Relaxed surfaces of Ba2SrLaRu2Nb2O12 (P42/nnm)

Miller indices refer to the conventional cell with roughly a = 8.1 Å, c = 8.1 Å. A slab's termination, or an adsorbate's site, needn't be the most stable one. Unless it was free, the lattice is the bulk crystal's, which may come from another functional.

A (111) slab (12 Ba, 6 La, 12 Nb, 72 O, 12 Ru and 6 Sr atoms, net moment 12 μB), relaxed in r2SCAN with the first 44 atoms held:
120
Lattice="11.388 0 0 5.716 9.8496 0 0 0 29.7384" pbc="T T F"
Ru 0.022 0.013 12.546
Ru 5.716 0.013 12.546
Ru 2.88 4.937 12.546
Ru 8.574 4.937 12.546
O 7.317 0.935 13.489
O 7.036 5.756 13.62
O 5.674 8.121 13.62
O 1.623 0.596 13.729
O 2.749 3.235 13.675
Ba 5.727 3.298 13.708
Sr 11.421 3.298 13.708
O 12.73 5.679 13.675
O 9.882 6.029 13.729
La 8.585 8.223 13.708
Ba 14.279 8.223 13.708
O 4.373 0.866 13.833
O 10.067 0.943 13.778
O 8.705 3.308 13.778
O 11.496 8.272 13.833
O 4.188 5.691 13.968
Nb 2.88 1.658 14.869
Nb 8.574 1.658 14.869
Nb 5.738 6.583 14.869
Nb 11.432 6.583 14.869
O 7.287 7.476 15.77
O 12.775 2.451 15.906
O 11.368 4.894 15.906
Ba 0.033 0.019 16.031
Sr 5.727 0.019 16.031
O 8.443 0.009 15.961
O 7.081 2.373 15.961
O 4.137 2.721 16.01
La 2.891 4.944 16.031
Ba 8.585 4.944 16.031
O 12.981 7.137 16.01
O 3.011 0.082 16.064
O 5.802 5.045 16.119
O 4.44 7.41 16.119
O 10.134 7.488 16.064
O 9.831 2.382 16.249
Ru 5.738 3.304 17.192
Ru 11.432 3.304 17.192
Ru 8.596 8.229 17.192
Ru 14.29 8.229 17.192
O 4.791 2.148 8.448
Ru 3.012 1.904 8.456
O 13.029 3.077 8.571
Ba 8.404 5.04 8.735
Ba 5.643 9.607 8.792
O 7.349 7.417 8.95
Sr 5.992 0.006 9.074
O 5.522 4.776 9.118
O 10.958 4.904 9.09
O 14.2 9.781 9.096
O 2.615 0.231 9.204
O 13.113 7.103 9.221
O 10.316 2.131 9.307
O 7.39 2.559 9.262
O 10.157 7.974 9.258
La 3.127 5.197 9.4
O 4.404 7.397 9.352
Nb 11.373 3.459 10.089
Nb 8.548 8.208 10.125
Nb 14.288 8.252 10.146
Nb 5.898 3.239 10.154
O 12.923 4.226 11.118
O 5.631 1.562 11.181
La 8.778 1.686 11.156
O 8.55 6.549 11.233
O 4.292 4.084 11.349
Sr 5.851 6.559 11.275
Ba 11.364 6.634 11.279
O 12.748 9.002 11.304
O 10.039 3.942 11.445
O 7.125 4.029 11.404
O 7.047 8.892 11.359
O 15.581 9.332 11.401
Ba 2.867 1.624 11.525
O 14.492 6.601 11.505
O 11.569 1.708 11.589
O 9.8 9.01 11.76
O 13.054 4.226 18.137
Sr 5.708 6.629 18.212
Ba 11.503 6.582 18.247
O 5.718 1.557 18.286
La 8.547 1.65 18.26
Ba 2.905 1.726 18.342
O 7.402 3.93 18.298
O 4.34 4.291 18.309
O 11.431 1.639 18.424
O 8.463 6.521 18.417
O 7.047 9.006 18.367
O 12.855 9.05 18.401
O 10.019 9.062 18.431
O 15.579 9.191 18.423
O 10.062 4.169 18.473
O 14.395 6.675 18.484
Nb 5.754 0.109 19.535
Nb 11.332 0.023 19.618
Nb 8.599 4.886 19.592
Nb 2.998 4.969 19.584
La 8.566 8.608 20.331
Sr 11.816 3.092 20.46
O 2.884 3.334 20.516
O 7.155 1.034 20.584
O 9.913 1.067 20.619
O 12.682 5.622 20.606
O 5.776 8.067 20.607
O 1.371 0.683 20.657
O 4.351 0.679 20.683
O 4.513 5.637 20.717
O 11.134 7.96 20.686
Ba 14.251 8.196 20.735
Ru 8.571 2.564 21.018
O 7.21 4.197 20.974
Ru 6.46 6.148 21.07
Ru 10.658 6.108 21.117
O 9.866 4.235 21.19
O 8.503 6.443 21.19
Ba 5.13 2.938 21.601

A (111) slab (12 Ba, 6 La, 12 Nb, 72 O, 12 Ru and 6 Sr atoms, net moment 18 μB), relaxed in r2SCAN with the first 40 atoms held:
120
Lattice="11.388 0 0 5.716 9.8496 0 0 0 28.7955" pbc="T T F"
O 13.033 4.226 12.546
O 5.674 1.563 12.677
O 8.465 6.527 12.732
O 7.058 8.97 12.732
O 12.752 9.048 12.677
Ba 2.891 1.665 12.765
La 8.585 1.665 12.765
O 7.339 3.888 12.786
O 4.395 4.235 12.835
Sr 5.749 6.59 12.765
Ba 11.443 6.59 12.765
O 14.421 6.6 12.835
O 15.598 9.321 12.786
O 11.496 1.714 12.89
O 10.089 4.157 12.89
O 9.904 8.983 13.025
Nb 0.044 0.025 13.926
Nb 5.738 0.025 13.926
Nb 2.902 4.95 13.926
Nb 8.596 4.95 13.926
O 7.287 0.918 14.827
O 2.771 3.3 15.018
O 7.103 5.743 14.963
O 12.797 5.665 15.018
O 5.696 8.186 14.963
O 1.593 0.579 15.067
O 10.134 0.93 15.121
Ba 5.749 3.311 15.088
Sr 11.443 3.311 15.088
O 8.727 3.373 15.121
O 9.853 6.012 15.067
La 8.607 8.235 15.088
Ba 14.301 8.235 15.088
O 4.44 0.852 15.176
O 11.517 8.337 15.176
O 4.159 5.674 15.307
Ru 2.902 1.671 16.249
Ru 8.596 1.671 16.249
Ru 5.76 6.596 16.249
Ru 11.454 6.596 16.249
Ba 5.769 3.265 7.958
Ba 14.271 8.276 7.958
O 7.324 0.939 8.073
O 2.752 3.242 8.145
O 6.955 5.613 8.115
O 12.737 5.678 8.145
O 5.51 8.123 8.115
Sr 11.438 3.308 8.188
O 1.75 0.516 8.263
O 10.182 1.03 8.335
O 8.837 3.365 8.335
O 9.877 6.18 8.263
O 4.406 0.858 8.369
O 11.506 8.305 8.369
La 8.928 8.42 8.431
O 4.208 5.702 8.541
Nb 2.912 1.689 9.123
Nb 8.646 1.7 9.094
Nb 5.787 6.612 9.078
Nb 11.474 6.596 9.123
La 14.212 4.905 10.152
O 7.338 7.504 10.198
Ba 0.074 0 10.306
Sr 5.88 0.107 10.267
Ba 8.589 4.988 10.306
O 12.768 2.492 10.367
O 4.228 2.767 10.445
O 11.401 4.868 10.367
O 13.067 7.193 10.445
O 8.504 0.009 10.479
O 7.112 2.426 10.479
O 3.073 0.047 10.587
O 10.135 7.559 10.587
O 5.843 5.013 10.71
O 4.433 7.463 10.71
O 9.929 2.439 10.824
Ru 5.758 3.342 11.596
Ru 11.449 3.314 11.619
Ru 8.608 8.236 11.635
Ru 14.333 8.227 11.596
O 7.406 7.544 17.149
Sr 5.743 0.028 17.216
La 14.126 4.856 17.172
Ba 0.075 0.008 17.303
Ba 8.597 4.986 17.303
O 7.038 2.473 17.383
O 12.719 2.458 17.438
O 11.346 4.842 17.438
O 14.224 9.771 17.383
O 3.088 0.06 17.514
O 4.196 2.747 17.483
O 13.034 7.175 17.483
O 10.154 7.566 17.514
O 5.767 5.016 17.611
O 4.397 7.395 17.611
O 9.93 2.439 17.738
Nb 5.71 3.363 18.617
Nb 14.327 8.176 18.617
Nb 8.646 8.258 18.653
Nb 11.43 3.303 18.752
O 13.28 4.368 19.236
La 8.336 1.522 19.369
O 5.837 1.546 19.535
O 8.471 6.492 19.472
Sr 5.991 6.729 19.52
O 7.031 8.993 19.472
O 12.819 9.197 19.535
Ba 2.988 1.709 19.779
O 7.179 3.91 19.771
Ba 11.529 6.651 19.779
O 15.537 9.171 19.771
O 4.545 3.757 20.198
O 14.083 6.97 20.198
Ru 11.069 9.653 20.184
O 12.084 2.23 20.301
O 10.83 4.407 20.301
Ru 3.287 5.172 20.299
Ru 11.164 0.582 20.413
Ru 8.943 4.439 20.413
O 9.505 8.752 20.5

A (001) slab (8 Ba, 4 La, 8 Nb, 48 O, 8 Ru and 4 Sr atoms, net moment 4 μB), relaxed in r2SCAN with the first 40 atoms held:
80
Lattice="8.037 0 0 0 8.037 0 0 0 30.0926" pbc="T T F"
O 6.06 0.048 11.934
O 4.066 2.041 11.934
O 7.989 1.977 11.934
O 5.996 3.971 11.934
Nb 0 0 12.071
Ru 4.019 0 12.071
Ru 0 4.019 12.071
Nb 4.019 4.019 12.071
O 2.041 4.066 12.208
O 3.971 5.996 12.208
O 0.048 6.06 12.208
O 1.977 7.989 12.208
O 4.226 0.207 14.125
O 7.83 0.207 14.052
Ba 2.009 2.009 14.088
La 6.028 2.009 14.088
O 4.226 3.811 14.052
O 7.83 3.811 14.125
Sr 2.009 6.028 14.088
Ba 6.028 6.028 14.088
O 1.977 4.066 15.968
O 0.048 5.996 15.968
O 3.971 6.06 15.968
O 2.041 7.989 15.968
Ru 0 0 16.105
Nb 4.019 0 16.105
Nb 0 4.019 16.105
Ru 4.019 4.019 16.105
O 5.996 0.048 16.242
O 4.066 1.977 16.242
O 7.989 2.041 16.242
O 6.06 3.971 16.242
Ba 2.009 2.009 18.122
Sr 6.028 2.009 18.122
O 0.207 4.226 18.086
La 2.009 6.028 18.122
Ba 6.028 6.028 18.122
O 3.811 7.83 18.086
O 3.811 4.226 18.159
O 0.207 7.83 18.159
O 1.97 4.06 8.018
O 0.042 5.989 8.018
O 3.977 6.067 8.018
O 2.048 7.995 8.018
O 5.985 0.025 8.141
Ru 8.034 0.003 8.078
O 4.044 1.967 8.141
O 8.012 2.052 8.141
Ru 4.022 4.015 8.078
O 6.07 3.993 8.141
Nb 4.037 0.018 8.153
Nb 8.019 4 8.153
La 2.009 6.028 9.687
Ba 2.009 2.009 10
Sr 6.028 2.009 9.97
O 0.155 4.174 10.025
Ba 6.028 6.028 10
O 3.863 7.882 10.025
O 3.847 4.19 10.061
O 0.171 7.866 10.061
O 6.077 0.05 20.021
O 7.987 1.96 20.021
O 4.068 2.058 20.021
O 5.979 3.969 20.021
Ru 4.036 0.018 20.195
Nb 4.015 4.022 20.166
Ru 8.019 4.001 20.195
Nb 0.004 8.033 20.166
O 2.038 4.056 20.329
O 3.981 5.999 20.329
O 0.038 6.057 20.329
O 1.98 7.999 20.329
La 6.028 2.009 21.835
Sr 2.009 6.028 21.855
Ba 2.009 2.009 22.134
Ba 6.028 6.028 22.134
O 7.859 0.178 22.159
O 4.196 3.841 22.159
O 4.304 0.286 22.278
O 7.751 3.733 22.278

A (100) slab (8 Ba, 4 La, 8 Nb, 48 O, 8 Ru and 4 Sr atoms, net moment 4 μB), relaxed in r2SCAN with the first 40 atoms held:
80
Lattice="8.0681 0 0 0 8.037 0 0 0 30.1039" pbc="T T F"
O 2.053 4.226 11.919
O 1.981 7.83 11.919
Nb 0 0 12.126
Ru 4.034 0 12.126
Ru 0 4.019 12.126
Nb 4.034 4.019 12.126
O 4.171 5.996 12.078
O 7.931 6.06 12.078
O 0.137 1.977 12.173
O 3.897 2.041 12.173
O 6.087 0.207 12.333
O 6.015 3.811 12.333
O 0.137 0.048 14.103
Sr 2.017 2.009 14.135
La 6.051 2.009 14.135
O 3.897 3.971 14.103
Ba 2.017 6.028 14.135
Ba 6.051 6.028 14.135
O 3.897 0.048 14.167
O 0.137 3.971 14.167
O 6.015 0.207 15.937
O 6.087 3.811 15.937
Ru 0 0 16.144
Nb 4.034 0 16.144
O 0.137 2.041 16.097
O 3.897 1.977 16.097
Nb 0 4.019 16.144
Ru 4.034 4.019 16.144
O 7.931 5.996 16.192
O 4.171 6.06 16.192
O 1.981 4.226 16.351
O 2.053 7.83 16.351
O 7.931 4.066 18.122
O 4.171 7.989 18.122
Ba 2.017 2.009 18.153
Ba 6.051 2.009 18.153
O 4.171 4.066 18.185
La 2.017 6.028 18.153
Sr 6.051 6.028 18.153
O 7.931 7.989 18.185
Ru 8.063 0.008 8.146
O 4.03 1.945 8.093
O 0.004 2.073 8.093
Ru 4.039 4.01 8.146
O 6.091 4.058 8.055
O 6.011 7.998 8.055
Nb 4.086 0.008 8.217
Nb 8.016 4.011 8.217
O 0.043 6.012 8.208
O 3.991 6.044 8.208
O 1.978 4.092 8.252
O 2.056 7.963 8.252
La 2.017 6.028 9.88
Sr 6.051 6.028 9.946
Ba 2.017 2.009 10.047
Ba 6.051 2.009 10.061
O 4.167 4.053 10.129
O 7.968 4.068 10.087
O 4.134 7.988 10.087
O 7.935 8.003 10.129
O 2.049 4.187 20.091
O 1.985 7.869 20.091
Ru 4.06 0.024 20.229
O 0.077 1.95 20.19
O 3.957 2.068 20.19
Nb 4.031 4.044 20.19
Ru 8.042 3.994 20.229
O 4.145 6.011 20.217
O 7.957 6.044 20.217
Nb 0.003 8.011 20.19
O 6.097 0.138 20.322
O 6.005 3.88 20.322
Sr 2.017 2.009 21.941
La 6.051 2.009 21.894
Ba 2.017 6.028 22.112
Ba 6.051 6.028 22.145
O 0.054 0.074 22.193
O 3.98 3.945 22.193
O 4.143 0.269 22.318
O 7.959 3.75 22.318

A (101) slab (8 Ba, 4 La, 8 Nb, 48 O, 8 Ru and 4 Sr atoms, net moment 12 μB), relaxed in r2SCAN with the first 32 atoms held:
80
Lattice="8.037 0 0 0 11.388 0 0 0 26.9926" pbc="T T F"
Sr 2.009 0.033 12.049
Ba 6.028 0.033 12.049
O 2.041 2.749 11.986
Ru 0 2.88 12.049
Nb 4.019 2.88 12.049
Ba 2.009 5.727 12.049
Sr 6.028 5.727 12.049
O 5.996 8.443 11.986
Ru 0 8.574 12.049
Nb 4.019 8.574 12.049
O 5.996 3.011 12.112
O 2.041 8.705 12.112
O 0.048 1.342 13.399
O 3.971 1.387 13.353
O 7.989 7.036 13.399
O 4.066 7.081 13.353
O 3.811 4.137 13.594
O 0.207 4.188 13.645
O 4.226 9.831 13.594
O 7.83 9.882 13.645
O 6.06 5.674 14.766
O 1.977 11.368 14.766
Nb 0 0.044 14.896
Ru 4.019 0.044 14.896
La 2.009 2.891 14.896
Ba 6.028 2.891 14.896
Nb 0 5.738 14.896
Ru 4.019 5.738 14.896
Ba 2.009 8.585 14.896
La 6.028 8.585 14.896
O 6.06 0.108 15.027
O 1.977 5.802 15.027
O 4.239 4.15 8.126
O 3.798 9.844 8.126
O 7.835 4.09 8.173
O 0.202 9.784 8.173
O 6.105 0.098 8.974
Ba 2.09 2.927 9.037
O 1.932 5.792 8.974
Ba 5.947 8.621 9.037
Ru 4.033 0.078 9.068
Ru 4.004 5.772 9.068
O 1.957 0.21 9.263
La 5.963 3.096 9.35
Nb 0.008 5.619 9.272
O 6.08 5.904 9.263
La 2.074 8.79 9.35
Nb 8.029 11.313 9.272
O 7.866 1.653 10.31
O 0.171 7.347 10.31
O 4.201 1.672 10.389
O 3.836 7.366 10.389
O 7.975 4.551 10.81
O 0.062 10.245 10.81
O 4.128 4.43 10.852
O 3.909 10.124 10.852
O 0.264 1.614 16.079
O 3.796 1.704 16.113
O 7.773 7.308 16.079
O 4.241 7.398 16.113
O 3.921 4.426 16.517
O 0.061 4.479 16.5
O 4.116 10.12 16.517
O 7.976 10.173 16.5
Sr 6.043 0.054 17.72
Nb 3.984 2.74 17.687
O 5.928 3.006 17.713
Sr 1.994 5.748 17.72
Nb 4.053 8.434 17.687
O 2.109 8.7 17.713
Ba 1.931 0.083 17.876
Ru 8.001 2.908 17.872
O 2.067 3.081 17.948
Ba 6.106 5.777 17.876
Ru 0.036 8.602 17.872
O 5.97 8.775 17.948
O 4.099 1.239 18.769
O 3.938 6.933 18.769
O 7.895 1.377 18.854
O 0.142 7.071 18.854
